CuAgIn4Sb2Se4 (C222)

CuAgIn4Sb2Se4 was modelled from CuIn2SbTe2 (I-4m2; itself a constructed crystal) by replacing Te by Se, then replacing 50% of the Cu by Ag in an ordered pattern.

Method
The geometry is from r2SCAN (VASP, 500 eV cutoff) under symmetry constraints. Single-point runs followed with the hybrid HSE06 (VASP). Values from PBEsol (VASP) follow a separate relaxation.

Computing times, on virtual CPUs of a shared Intel Xeon server
Method | k-points | One run
r2SCAN (VASP) | 4×4×4 | not given
PBEsol (VASP) | 4×4×4 | not given
rSCAN (GPAW) | 4×4×4 | 4.7 min on 8 CPUs
HSE06 (VASP) | 2×2×2 | not given
HSE12s (VASP) | 2×2×2 | not given
One run is the wall time to compute the 12-atom cell from scratch, at fixed geometry with those k-points, plus any analysis of its bands, orbitals and charges, which differs between methods.

Spin-orbit coupling is left out of the properties listed below, though the crystal holds Sb. Optical values are for the mean permittivity over polarisations, from direct transitions, broadened by 0.1 eV or more, and lack excitons, local fields and phonons. They have a k-mesh of their own (6×6×6), which can leave them a few per cent off.

Structure
The crystal is orthorhombic (C222). Its primitive cell in extended XYZ format, in Å:
12
Lattice="4.4071 4.4071 0 4.4117 -4.4117 0 -2.2036 -2.2036 -8.9913" pbc="T T T"
Ag 0 0 0
Cu 4.409 -0.002 0
In 2.204 2.204 -2.761
In 2.206 -2.206 -2.816
In 4.409 -0.002 -6.176
In 0 0 -6.231
Sb -0.025 -2.179 -4.496
Sb 4.436 -2.233 -4.496
Se 2.217 -0.137 -7.707
Se 2.195 -4.275 -7.707
Se 2.34 -0.013 -1.284
Se 6.479 0.009 -1.284

Stability
At 0 K, the machine-learned potential PET-MAD-S 1.6 finds no imaginary vibration in a supercell of 48 atoms. Its r2SCAN energy of mixing from CuIn2SbSe2 and AgIn2SbSe2 in the I-4m2 structure is −3 meV/atom.

Properties
Property | Method and value
Band gap (eV) | r2SCAN gives 0.00, HSE06 gives 0.18, PBEsol gives 0.00
Formation energy (eV/atom) | r2SCAN gives −0.402, PBEsol gives −0.244
Volume per atom (Å³) | r2SCAN gives 29.14, PBEsol gives 28.51
Reflectance at 589 nm (%) | r2SCAN gives 28.1, PBEsol gives 35.2

It has no band gap in r2SCAN.